Relaxed structures from a DFT study of interstitial H in amorphous Ga-Zn oxide (Ga:Zn = 5:1)

They can include metastable forms and reference structures, such as a clean host or a free molecule. Learned potentials proposed many of the starting structures, and made any amorphous part.

A periodic cell (Ga60HO102Zn12, charge +1), relaxed in r2SCAN:
175
Lattice="12.8622 0 0 0 12.8622 0 0 0 12.8622" pbc="T T T"
Ga 4.359 1.342 0.095
O 2.686 2.095 0.11
O 12.256 6.59 0.101
O 9.591 8.364 0.162
O 2.043 5.674 0.341
O 4.794 5.673 0.346
O 10.512 1.142 0.37
O 6.668 8.175 0.482
Ga 2.617 9.823 0.507
O 7.712 1.126 0.558
O 1.106 8.75 0.782
O 8.137 5.532 1.047
Ga 8.248 7.338 0.97
O 3.86 8.515 0.981
Ga 9.877 10.027 1.042
O 5.703 10.934 1.03
O 0.449 0.239 1.106
O 2.859 11.453 1.325
O 10.624 4.701 1.384
O 0.377 3.924 1.548
Ga 3.452 5.48 1.563
Ga 11.612 0.644 1.749
Ga 12.267 5.514 1.664
Ga 6.707 9.599 1.796
O 8.309 10.581 1.827
O 4.633 0.963 1.904
Ga 7.493 1.803 2.245
Zn 12.784 8.565 2.296
Zn 4.585 11.897 2.289
O 3.281 3.792 2.419
O 10.989 9.359 2.356
Ga 1.638 12.392 2.408
O 6.227 3.14 2.549
O 10.776 12.087 2.466
O 8.65 3.208 2.623
Ga 10.431 3.441 2.728
Ga 7.42 4.743 2.702
O 8.376 7.978 2.681
Ga 1.501 3.191 2.754
Ga 4.553 2.519 2.865
O 0.579 10.96 2.916
O 12.771 6.677 2.969
Zn 4.046 8.257 2.97
O 11.477 1.967 3.066
O 3.178 6.494 3.054
O 1.76 1.444 3.192
O 5.935 5.874 3.17
O 5.885 8.828 3.246
Zn 8.973 11.85 3.196
O 7.68 0.403 3.417
Ga 11.696 10.881 3.632
Ga 9.619 8.762 3.899
Ga 6.995 7.455 4.04
O 5.32 11.739 4.119
O 2.585 12.06 4.088
O 8.164 5.692 4.217
O 3.216 9.509 4.215
O 1.175 4.229 4.297
O 10.839 4.389 4.273
O 12.805 9.135 4.321
Ga 1.527 10.196 4.415
O 9.99 10.54 4.4
Ga 2.287 5.733 4.467
Ga 2.697 0.891 4.717
O 4.208 1.972 4.678
O 10.634 7.41 4.674
Ga 12.528 7.335 4.84
Zn 11.32 1.274 4.935
Ga 5.33 5.452 4.885
Ga 6.737 12.597 4.854
Ga 9.787 5.799 4.982
O 12.126 12.317 5.021
O 8.155 8.512 5.118
Ga 12.415 4.215 5.246
Ga 4.388 10.566 5.18
O 6.243 3.878 5.304
O 1.541 7.159 5.272
O 3.64 5.06 5.588
O 5.753 7.067 5.569
O 9.662 0.685 5.698
H 7.142 3.855 5.762
O 7.817 11.451 5.787
Ga 5.345 2.463 6.091
O 12.366 2.611 6.118
O 12.348 5.806 6.07
Zn 9.902 11.659 6.077
O 6.527 1.028 6.208
O 5.544 9.561 6.234
Ga 7.363 9.729 6.202
O 1.737 0.931 6.277
O 1.275 10.652 6.266
Ga 0.52 12.36 6.342
O 8.209 3.178 6.731
O 3.826 11.524 6.732
Ga 8.356 1.36 6.769
O 9.89 5.668 6.852
Ga 4.823 7.933 6.991
O 3.067 8.635 7.002
Ga 1.526 7.593 7.084
O 12.561 8.061 7.119
Ga 0.952 2.328 7.228
O 10.668 10.318 7.199
Ga 3.508 4.898 7.498
O 4.736 3.248 7.617
Ga 11.383 6.658 7.585
Zn 12.499 10.054 7.656
Ga 2.584 10.307 7.692
O 2.087 3.68 7.815
Ga 9.204 4.24 7.758
O 7.876 9.224 7.91
O 4.75 6.225 7.989
O 12.789 12.215 8.034
O 2.062 6.25 8.214
Ga 4.915 11.891 8.2
O 8.778 0.561 8.395
Ga 9.633 9.455 8.379
O 6.53 11.306 8.735
O 10.298 3.217 8.84
O 10.108 7.698 8.777
O 5.091 8.624 8.813
O 1.197 9.546 8.774
O 4.395 0.615 8.966
O 0.778 1.836 9.001
O 8.291 5.221 9.069
O 12.104 5.809 9.078
Ga 4.919 2.342 9.249
O 3.589 10.886 9.242
Ga 6.67 9.488 9.378
Ga 9.828 1.559 9.495
Ga 0.118 0.073 9.72
Ga 1.912 3.152 9.671
Ga 0.983 6.113 9.686
Ga 5.401 6.875 9.679
Zn 8.049 12.091 9.666
Ga 8.801 6.867 9.793
O 6.65 2.539 9.887
O 9.463 10.569 9.856
Zn 11.268 4.473 10.061
O 7.197 7.705 10.058
Ga 7.185 4.293 10.177
O 11.345 0.873 10.337
O 3.63 3.138 10.322
Ga 4.004 9.406 10.442
Zn 3.363 12.54 10.435
O 5.686 5.241 10.468
O 12.576 11.18 10.54
O 1.148 4.533 10.624
Ga 0.748 9.522 10.585
O 1.142 7.551 10.847
O 1.599 0.114 10.922
O 5.672 10.033 11.006
Ga 10.895 10.632 11.007
O 8.886 1.345 11.098
O 4.327 7.625 11.077
O 11.729 8.949 11.224
O 9.747 6.255 11.36
O 2.463 9.885 11.485
O 7.623 11.998 11.586
O 10.734 3.755 11.688
Ga 11.308 2.035 11.847
Ga 7.282 2.155 11.836
O 7.986 3.898 11.796
Zn 4.684 4.255 11.804
O 4.628 12.713 11.901
O 0.217 2.346 12.003
Ga 10.939 7.531 12.047
Ga 5.983 11.451 12.156
O 5.551 2.616 12.42
Ga 9.024 0.029 12.517
Ga 1.318 0.987 12.499
Zn 1.216 3.942 12.566
O 10.181 11.312 12.586
Ga 9.423 4.73 12.663
Ga 1.175 7.186 12.655
Ga 5.017 7.495 12.798

A periodic cell (Ga60HO102Zn12, charge +1), relaxed in HSE06:
175
Lattice="12.8622 0 0 0 12.8622 0 0 0 12.8622" pbc="T T T"
Ga 4.352 1.341 0.088
O 2.682 2.087 0.083
O 12.245 6.594 0.101
O 9.593 8.361 0.18
O 2.036 5.681 0.325
O 4.779 5.682 0.347
O 10.52 1.122 0.361
O 6.671 8.167 0.488
Ga 2.614 9.816 0.507
O 7.731 1.147 0.564
O 1.111 8.74 0.783
Ga 8.25 7.335 0.982
O 3.867 8.523 0.982
Ga 9.869 10.024 1.047
O 5.718 10.941 1.025
O 0.452 0.238 1.116
O 8.155 5.531 1.059
O 2.854 11.436 1.338
O 10.632 4.677 1.368
O 0.39 3.943 1.555
Ga 3.432 5.482 1.551
Ga 11.611 0.642 1.748
Ga 12.258 5.513 1.657
Ga 6.701 9.594 1.791
O 8.306 10.559 1.843
O 4.62 0.972 1.895
Ga 7.504 1.807 2.255
Zn 12.778 8.571 2.292
Zn 4.591 11.903 2.28
O 3.284 3.792 2.404
O 10.989 9.373 2.358
Ga 1.637 12.383 2.411
O 10.776 12.091 2.472
O 6.236 3.134 2.563
O 8.653 3.209 2.642
Ga 10.432 3.443 2.731
Ga 7.435 4.745 2.715
O 8.386 7.965 2.691
Ga 1.509 3.2 2.753
Ga 4.557 2.523 2.857
O 0.576 10.96 2.93
O 3.179 6.489 3.046
O 12.748 6.681 2.956
Zn 4.043 8.261 2.975
O 11.462 1.962 3.061
O 1.758 1.456 3.187
O 5.956 5.87 3.197
O 5.89 8.815 3.237
Zn 8.973 11.841 3.194
O 7.678 0.397 3.413
Ga 11.694 10.888 3.631
Ga 9.62 8.762 3.904
Ga 7.002 7.455 4.042
O 5.31 11.745 4.128
O 2.574 12.074 4.089
O 8.181 5.689 4.224
O 3.213 9.522 4.22
O 1.188 4.239 4.294
O 10.857 4.399 4.264
O 12.818 9.124 4.318
Ga 1.523 10.196 4.421
O 9.999 10.535 4.403
Ga 2.312 5.728 4.467
Ga 2.69 0.905 4.705
O 4.206 1.978 4.67
O 10.636 7.415 4.678
Ga 12.531 7.326 4.818
Ga 6.737 12.595 4.849
Zn 11.323 1.273 4.939
Ga 5.365 5.449 4.911
Ga 9.802 5.801 4.984
O 12.132 12.318 5.028
O 8.152 8.518 5.114
Ga 12.428 4.223 5.24
Ga 4.384 10.571 5.189
O 6.259 3.874 5.328
O 1.54 7.138 5.268
O 3.663 5.066 5.588
O 5.768 7.067 5.587
O 9.665 0.684 5.712
H 7.155 3.832 5.792
O 7.811 11.443 5.772
Ga 5.344 2.457 6.082
O 12.383 2.623 6.112
O 12.339 5.814 6.058
Zn 9.901 11.652 6.077
O 6.533 1.031 6.193
O 5.539 9.554 6.228
Ga 7.356 9.726 6.198
O 1.736 0.937 6.266
O 1.279 10.653 6.267
Ga 0.531 12.361 6.342
O 8.213 3.176 6.733
Ga 8.355 1.36 6.768
O 3.824 11.504 6.75
O 9.9 5.662 6.851
Ga 4.819 7.931 6.994
O 3.059 8.621 7.008
Ga 1.525 7.571 7.072
O 12.572 8.054 7.135
Ga 0.958 2.326 7.227
O 10.667 10.329 7.225
Ga 3.518 4.891 7.494
O 4.735 3.232 7.609
Ga 11.386 6.661 7.584
Zn 12.504 10.05 7.646
Ga 2.581 10.292 7.699
O 2.096 3.679 7.803
Ga 9.204 4.243 7.753
O 7.875 9.239 7.906
O 4.742 6.225 7.996
O 12.804 12.228 8.032
O 2.055 6.241 8.213
Ga 4.9 11.882 8.219
O 8.764 0.573 8.4
Ga 9.627 9.455 8.386
O 6.518 11.297 8.733
O 10.297 3.207 8.819
O 10.097 7.698 8.77
O 5.084 8.621 8.812
O 1.193 9.565 8.783
O 4.4 0.61 8.978
O 0.789 1.846 8.998
O 8.301 5.212 9.074
O 12.1 5.814 9.077
Ga 4.922 2.339 9.246
O 3.582 10.879 9.253
Ga 6.661 9.482 9.367
Ga 9.824 1.561 9.491
Ga 0.11 0.076 9.717
Ga 1.923 3.163 9.654
Ga 0.976 6.115 9.682
Ga 5.401 6.877 9.68
Zn 8.039 12.084 9.656
Ga 8.8 6.863 9.789
O 6.646 2.547 9.892
O 9.458 10.564 9.863
Zn 11.298 4.431 10.028
O 7.196 7.702 10.033
Ga 7.186 4.293 10.177
O 11.347 0.893 10.326
O 3.634 3.145 10.305
Zn 3.347 12.544 10.441
O 5.695 5.248 10.467
Ga 4.008 9.409 10.451
O 12.56 11.18 10.542
O 1.135 4.526 10.607
Ga 0.743 9.531 10.585
O 1.127 7.551 10.843
O 1.579 0.116 10.925
O 5.677 10.037 11.001
Ga 10.886 10.629 11.014
O 8.899 1.365 11.103
O 4.343 7.635 11.081
O 11.721 8.952 11.235
O 9.727 6.275 11.371
O 2.459 9.873 11.489
O 7.605 12.04 11.579
O 10.723 3.757 11.666
Ga 11.29 2.039 11.845
Ga 7.288 2.163 11.842
O 7.979 3.907 11.8
Zn 4.706 4.257 11.805
O 4.613 12.705 11.908
O 0.193 2.345 12.032
Ga 10.929 7.536 12.051
Ga 5.979 11.456 12.148
O 5.552 2.605 12.412
Ga 9.02 0.039 12.511
Ga 1.302 0.99 12.501
Zn 1.203 3.943 12.557
Ga 1.159 7.187 12.648
O 10.153 11.304 12.585
Ga 9.425 4.736 12.651
Ga 5.018 7.496 12.804

A periodic cell (Ga60HO102Zn12, charge +1), relaxed in r2SCAN:
175
Lattice="12.8622 0 0 0 12.8622 0 0 0 12.8622" pbc="T T T"
Ga 4.375 1.601 0.004
O 2.633 2.188 0.139
O 12.253 6.562 0.114
O 9.567 8.281 0.166
O 10.526 1.111 0.281
O 2.103 5.728 0.426
O 7.761 1.12 0.488
O 6.679 8.306 0.49
Ga 2.524 9.894 0.495
O 7.974 5.573 0.592
O 4.966 5.949 0.664
O 1.077 8.747 0.805
Ga 8.172 7.312 1.004
O 3.83 8.671 1.024
Ga 9.85 9.958 1.009
O 5.707 11.119 0.987
O 0.427 0.3 1.069
O 2.806 11.527 1.283
O 10.506 4.733 1.399
O 0.361 3.922 1.49
Ga 3.494 5.499 1.606
Ga 11.57 0.626 1.703
Ga 12.208 5.483 1.673
Ga 6.611 9.732 1.721
O 4.566 1.022 1.805
O 8.321 10.41 1.934
Ga 7.454 1.747 2.159
Zn 4.525 11.993 2.247
Zn 12.739 8.528 2.292
O 10.945 9.314 2.347
O 3.289 3.801 2.407
O 10.744 12.066 2.433
Ga 1.588 12.44 2.387
O 6.165 3.065 2.476
Ga 1.504 3.193 2.687
Ga 10.347 3.438 2.715
O 8.565 3.13 2.82
O 8.427 7.64 2.789
Ga 4.494 2.472 2.906
O 0.538 10.985 2.862
O 11.408 1.957 3.002
O 12.76 6.653 2.981
Zn 3.973 8.319 2.962
O 1.744 1.458 3.196
O 3.409 6.422 3.224
O 5.83 8.929 3.186
Zn 8.955 11.823 3.187
O 7.616 0.332 3.32
O 6.236 5.935 3.329
Ga 7.207 4.334 3.473
Ga 11.666 10.863 3.607
Ga 9.563 8.74 3.862
Ga 6.867 7.611 4.021
O 5.263 11.756 4.088
O 2.513 12.056 4.074
O 1.206 4.233 4.244
O 10.93 4.379 4.195
O 3.166 9.512 4.225
O 12.771 9.175 4.292
Ga 1.494 10.257 4.386
O 9.966 10.518 4.387
Ga 2.212 5.78 4.491
Ga 2.668 0.871 4.74
O 4.184 1.915 4.691
O 10.596 7.438 4.706
O 8.341 5.128 4.836
Ga 5.106 5.58 4.841
Ga 6.697 12.612 4.814
Zn 11.319 1.269 4.872
Ga 12.492 7.402 4.879
O 5.994 3.957 4.968
O 12.106 12.311 4.998
O 8.075 8.563 5.079
Ga 12.477 4.179 5.19
Ga 10.064 5.755 5.15
Ga 4.372 10.554 5.163
O 1.479 7.205 5.289
H 8.188 4.442 5.544
O 9.652 0.69 5.615
O 5.612 7.16 5.556
O 3.503 5.157 5.687
O 7.781 11.482 5.777
Ga 5.422 2.589 6.008
O 12.224 5.783 5.982
Zn 9.882 11.67 6.046
O 6.572 1.122 6.086
O 12.38 2.598 6.082
Ga 7.346 9.767 6.24
O 1.703 0.906 6.291
O 5.527 9.613 6.289
O 1.227 10.633 6.257
Ga 0.478 12.349 6.34
Ga 8.372 1.392 6.703
O 8.232 3.21 6.725
O 3.769 11.498 6.681
O 9.949 5.666 7.013
O 3.063 8.636 7.024
Ga 1.513 7.633 7.121
Ga 4.811 7.949 7.075
O 12.523 8.036 7.073
Ga 0.942 2.323 7.231
O 10.636 10.312 7.162
O 4.783 3.325 7.564
Ga 3.468 4.926 7.552
Zn 12.463 10.054 7.646
Ga 11.412 6.662 7.695
Ga 2.541 10.314 7.681
Ga 9.178 4.232 7.834
O 2.099 3.634 7.874
O 7.871 9.161 7.906
O 12.765 12.156 8.034
O 4.747 6.214 8.11
Ga 4.923 11.74 8.134
O 2.037 6.243 8.195
O 8.811 0.561 8.316
Ga 9.62 9.454 8.362
O 4.534 0.54 8.709
O 1.155 9.464 8.745
O 6.56 11.248 8.724
O 10.128 7.718 8.814
O 10.28 3.242 8.915
O 5.102 8.617 8.867
O 0.669 1.8 8.97
O 8.182 5.258 9.033
Ga 4.896 2.279 9.104
O 12.185 5.77 9.121
O 3.546 10.886 9.201
Ga 9.853 1.536 9.45
Ga 6.683 9.479 9.43
Zn 8.054 12.116 9.622
Ga 0.111 0.03 9.716
Ga 1.873 3.017 9.71
Ga 1.065 6.061 9.735
O 6.59 2.522 9.81
Ga 5.376 6.876 9.807
Ga 8.774 6.877 9.773
O 9.462 10.578 9.83
Ga 7.049 4.284 10.079
Zn 11.178 4.567 10.122
O 7.218 7.757 10.142
Zn 3.41 0.133 10.284
O 11.331 0.827 10.331
O 3.484 2.405 10.266
Ga 3.957 9.485 10.446
O 12.561 11.147 10.526
Ga 0.726 9.487 10.573
O 1.415 4.524 10.66
O 5.76 5.337 10.748
O 1.611 0.062 10.907
O 1.14 7.519 10.874
O 8.842 1.266 10.993
O 5.61 10.108 11.028
Ga 10.882 10.603 10.992
O 4.294 7.708 11.141
O 9.863 6.193 11.214
O 11.72 8.928 11.242
O 2.394 9.879 11.484
O 8.003 3.831 11.644
O 7.626 11.963 11.55
Ga 7.276 2.09 11.714
O 10.756 3.732 11.73
O 4.703 0.111 11.792
Ga 11.379 2.029 11.804
O 0.283 2.368 11.873
Ga 10.937 7.494 12.04
Ga 5.923 11.595 12.084
Ga 9.04 0.004 12.448
Ga 1.342 0.995 12.457
O 5.713 2.793 12.502
Zn 1.401 3.914 12.575
Ga 9.408 4.739 12.567
O 10.149 11.258 12.578
Zn 6.216 4.721 12.722
Ga 1.172 7.179 12.685
Ga 4.994 7.674 12.846

A periodic cell (Ga60HO102Zn12, charge +1), relaxed in HSE06:
175
Lattice="12.8622 0 0 0 12.8622 0 0 0 12.8622" pbc="T T T"
Ga 4.37 1.604 0.009
O 2.629 2.185 0.116
O 12.245 6.571 0.11
O 9.573 8.29 0.17
O 10.533 1.089 0.279
O 2.113 5.724 0.367
O 7.771 1.132 0.501
O 6.684 8.311 0.483
Ga 2.522 9.893 0.488
O 7.984 5.59 0.583
O 4.97 5.964 0.671
O 1.09 8.734 0.8
Ga 8.178 7.323 0.996
O 3.85 8.704 1.007
Ga 9.847 9.963 1.013
O 5.73 11.129 0.982
O 0.431 0.295 1.081
O 2.804 11.514 1.297
O 10.511 4.715 1.382
O 0.378 3.95 1.503
Ga 3.477 5.512 1.578
Ga 11.571 0.616 1.702
Ga 12.195 5.485 1.662
Ga 6.609 9.728 1.715
O 4.548 1.031 1.806
O 8.318 10.399 1.937
Ga 7.466 1.74 2.176
Zn 4.535 11.998 2.236
Zn 12.737 8.536 2.279
O 10.943 9.32 2.343
O 3.301 3.815 2.393
O 10.748 12.056 2.429
Ga 1.589 12.432 2.39
O 6.175 3.04 2.534
Ga 1.52 3.215 2.688
Ga 10.352 3.435 2.708
O 8.572 3.129 2.812
O 8.418 7.645 2.781
Ga 4.486 2.477 2.905
Zn 3.956 8.337 2.949
O 0.538 10.981 2.873
O 11.39 1.942 2.994
O 12.724 6.663 2.962
O 3.309 6.482 3.134
O 1.751 1.48 3.186
O 5.827 8.912 3.169
Zn 8.96 11.808 3.183
O 7.626 0.324 3.33
O 6.238 5.907 3.413
Ga 7.225 4.309 3.509
Ga 11.667 10.859 3.604
Ga 9.563 8.732 3.86
Ga 6.868 7.614 4.011
O 5.256 11.766 4.098
O 2.496 12.075 4.077
O 1.243 4.25 4.249
O 10.96 4.378 4.167
O 3.163 9.53 4.231
O 12.785 9.161 4.284
Ga 1.489 10.258 4.391
O 9.977 10.507 4.384
Ga 2.274 5.786 4.474
Ga 2.654 0.891 4.728
O 4.175 1.929 4.691
O 10.592 7.435 4.699
O 8.393 5.082 4.846
Ga 12.493 7.383 4.837
Ga 6.705 12.599 4.816
Zn 11.318 1.265 4.874
O 6.069 3.918 5.043
Ga 5.238 5.545 5.001
O 12.114 12.308 4.998
O 8.067 8.57 5.062
Ga 12.504 4.188 5.164
Ga 10.107 5.743 5.162
Ga 4.359 10.572 5.172
O 1.467 7.158 5.292
H 8.253 4.391 5.548
O 9.661 0.678 5.636
O 5.671 7.166 5.622
O 3.557 5.174 5.681
O 7.782 11.462 5.767
Ga 5.415 2.546 6.019
O 12.182 5.783 5.95
Zn 9.881 11.652 6.042
O 6.58 1.1 6.094
O 12.396 2.615 6.062
Ga 7.332 9.754 6.235
O 1.696 0.913 6.28
O 5.514 9.617 6.28
O 1.224 10.633 6.256
Ga 0.485 12.348 6.338
Ga 8.379 1.384 6.709
O 8.273 3.196 6.727
O 3.757 11.486 6.699
O 9.951 5.672 7.026
O 3.047 8.62 7.028
Ga 1.504 7.608 7.103
Ga 4.801 7.962 7.088
O 12.529 8.023 7.086
Ga 0.936 2.323 7.222
O 10.632 10.315 7.187
O 4.778 3.304 7.562
Ga 3.459 4.926 7.55
Zn 12.464 10.052 7.635
Ga 11.4 6.678 7.704
Ga 2.53 10.297 7.687
Ga 9.186 4.235 7.837
O 2.103 3.63 7.851
O 7.865 9.164 7.9
O 12.775 12.168 8.029
O 4.731 6.207 8.117
O 2.026 6.23 8.188
Ga 4.902 11.729 8.153
O 8.796 0.574 8.334
Ga 9.607 9.455 8.369
O 4.541 0.531 8.73
O 6.545 11.23 8.713
O 10.113 7.723 8.817
O 1.143 9.481 8.752
O 10.283 3.238 8.907
O 5.095 8.609 8.867
O 0.671 1.811 8.96
O 8.184 5.246 9.04
Ga 4.902 2.271 9.106
O 12.178 5.781 9.12
O 3.538 10.865 9.203
Ga 6.672 9.47 9.419
Ga 9.846 1.544 9.457
Zn 8.037 12.105 9.602
Ga 0.1 0.036 9.711
Ga 1.878 3.025 9.682
Ga 1.056 6.064 9.728
O 6.581 2.526 9.828
Ga 5.37 6.873 9.807
Ga 8.768 6.871 9.772
O 9.451 10.572 9.837
Ga 7.045 4.282 10.084
Zn 11.197 4.543 10.104
O 7.211 7.75 10.123
O 3.479 2.411 10.245
Zn 3.397 0.163 10.3
O 11.331 0.845 10.322
Ga 3.955 9.488 10.457
O 12.544 11.154 10.526
O 1.389 4.513 10.633
Ga 0.717 9.5 10.57
O 5.758 5.338 10.741
O 1.59 0.081 10.906
O 1.127 7.52 10.864
O 8.865 1.31 11.019
O 5.611 10.116 11.022
Ga 10.871 10.606 10.995
O 4.305 7.717 11.141
O 9.854 6.21 11.217
O 11.716 8.938 11.245
O 2.386 9.876 11.483
O 7.6 12.029 11.528
Ga 7.281 2.101 11.733
O 10.738 3.734 11.715
O 7.986 3.847 11.655
O 4.683 0.107 11.809
Ga 11.354 2.031 11.807
O 0.252 2.369 11.912
Ga 10.933 7.503 12.036
Ga 5.918 11.603 12.077
Ga 9.034 0.018 12.443
Ga 1.323 1.002 12.461
O 5.715 2.789 12.52
Zn 1.396 3.91 12.561
Ga 9.406 4.75 12.556
O 10.114 11.255 12.569
Zn 6.214 4.733 12.715
Ga 1.163 7.176 12.67
Ga 4.998 7.682 12.847

A periodic cell (Ga60HO102Zn12, charge -1), relaxed in r2SCAN:
175
Lattice="12.8622 0 0 0 12.8622 0 0 0 12.8622" pbc="T T T"
Ga 4.391 1.571 0.043
O 2.654 2.178 0.139
Ga 9.318 4.266 0.088
O 12.264 6.552 0.124
O 9.596 8.241 0.088
O 10.608 1.02 0.213
O 2.124 5.723 0.424
O 6.707 8.261 0.44
O 7.728 1.028 0.527
Ga 2.547 9.875 0.506
O 7.98 5.505 0.609
O 4.948 5.926 0.606
O 1.092 8.735 0.803
Ga 8.218 7.251 0.911
H 9.068 2.958 0.969
O 3.858 8.659 1.025
Ga 9.857 9.891 0.958
O 5.725 11.018 1.004
O 0.46 0.339 1.1
O 2.828 11.521 1.28
O 0.408 3.921 1.494
O 10.541 4.847 1.636
Ga 3.52 5.502 1.624
Ga 11.593 0.685 1.712
Ga 12.262 5.49 1.712
O 4.54 1.014 1.844
Ga 6.672 9.633 1.753
O 8.342 10.45 1.838
Ga 7.602 1.816 2.195
Zn 4.575 11.97 2.226
Zn 12.765 8.502 2.305
O 10.979 9.314 2.305
O 3.323 3.802 2.445
O 10.791 12.114 2.445
Ga 1.629 12.455 2.398
O 6.244 3.078 2.48
Ga 1.525 3.209 2.73
O 8.446 7.764 2.653
Ga 4.574 2.49 2.923
Ga 10.279 3.486 2.851
O 0.579 10.993 2.857
O 11.393 2.007 3.018
O 12.846 6.647 3.027
Zn 4.062 8.282 2.982
Zn 8.981 11.816 3.113
O 1.751 1.472 3.231
O 3.274 6.474 3.175
O 5.921 8.798 3.207
O 7.646 0.315 3.296
O 8.563 3.052 3.293
O 5.991 5.862 3.269
Ga 7.195 4.366 3.621
Ga 11.697 10.878 3.582
Ga 9.601 8.734 3.821
Ga 7.017 7.373 4.005
O 5.299 11.72 4.066
O 2.548 12.069 4.082
O 3.196 9.52 4.194
O 1.136 4.252 4.262
O 12.763 9.202 4.286
O 9.988 10.519 4.337
O 10.825 4.384 4.385
Ga 1.517 10.239 4.374
O 8.165 5.718 4.476
Ga 2.116 5.83 4.462
Ga 2.725 0.887 4.742
O 4.247 1.916 4.704
O 10.632 7.435 4.703
Ga 6.732 12.588 4.779
Zn 11.317 1.276 4.874
Ga 5.042 5.577 4.871
Ga 12.494 7.435 4.949
O 5.981 3.979 5.04
O 8.123 8.533 5.03
O 12.136 12.327 4.984
Ga 9.834 5.818 5.079
Ga 4.38 10.558 5.156
Ga 12.419 4.213 5.279
O 1.501 7.306 5.28
O 9.667 0.684 5.646
O 5.648 7.115 5.602
O 3.421 5.192 5.678
O 7.799 11.442 5.743
Zn 9.875 11.656 5.999
O 6.558 1.03 6.109
Ga 5.516 2.575 6.06
O 12.384 2.587 6.106
O 12.409 5.805 6.106
Ga 7.343 9.715 6.156
O 1.252 10.631 6.243
O 1.738 0.912 6.286
O 5.527 9.605 6.27
Ga 0.512 12.353 6.319
Ga 8.359 1.326 6.736
O 3.785 11.499 6.679
O 8.053 3.098 6.833
O 9.969 5.582 6.918
O 3.072 8.634 7.031
Ga 1.506 7.643 7.131
Ga 4.816 7.935 7.06
O 12.514 8.065 7.069
O 10.656 10.344 7.137
Ga 0.959 2.316 7.229
Ga 3.428 4.932 7.544
O 4.752 3.304 7.566
Ga 11.431 6.6 7.648
Zn 12.474 10.066 7.645
Ga 9.077 4.221 7.738
Ga 2.554 10.31 7.677
O 2.085 3.635 7.895
O 7.86 9.169 7.851
O 12.813 12.147 8.02
O 4.708 6.201 8.115
Ga 4.931 11.742 8.136
O 2.002 6.247 8.202
O 8.834 0.506 8.346
Ga 9.618 9.446 8.283
O 10.105 7.699 8.645
O 4.533 0.528 8.734
O 1.166 9.458 8.743
O 6.566 11.248 8.725
O 5.099 8.61 8.848
O 8.107 5.292 8.932
O 0.698 1.771 8.964
O 10.145 3.301 8.954
Ga 4.882 2.277 9.112
O 12.136 5.73 9.133
O 3.55 10.879 9.199
Ga 6.683 9.472 9.392
Ga 9.811 1.571 9.462
Zn 8.075 12.077 9.642
Ga 0.107 0.027 9.71
Ga 1.857 3.005 9.734
Ga 1.008 6.028 9.727
Ga 8.768 6.894 9.674
O 6.569 2.505 9.811
Ga 5.375 6.862 9.792
O 9.463 10.513 9.801
Ga 7.067 4.273 10.041
O 7.217 7.764 10.096
Zn 10.917 4.692 10.198
Zn 3.421 0.13 10.318
O 11.335 0.881 10.287
O 3.468 2.372 10.275
Ga 3.961 9.475 10.441
O 12.548 11.139 10.496
Ga 0.727 9.464 10.571
O 1.468 4.532 10.668
O 5.769 5.324 10.722
O 1.607 0.039 10.923
O 1.138 7.494 10.866
O 8.83 1.242 11.017
O 9.886 6.252 11.028
O 5.612 10.101 11.013
Ga 10.879 10.557 10.966
O 4.297 7.701 11.126
O 11.747 8.9 11.216
O 2.397 9.862 11.486
O 7.987 3.809 11.589
O 7.649 11.909 11.56
Ga 7.272 2.075 11.735
O 4.718 0.071 11.834
Ga 11.399 2.061 11.779
O 0.316 2.374 11.844
O 10.773 3.766 11.84
Ga 10.952 7.422 11.967
Ga 5.951 11.548 12.118
Ga 1.353 0.999 12.462
O 5.713 2.769 12.521
Ga 9.051 12.836 12.469
Zn 1.429 3.92 12.584
O 10.165 11.212 12.552
Zn 6.235 4.711 12.697
Ga 1.182 7.162 12.681
Ga 5.005 7.662 12.832
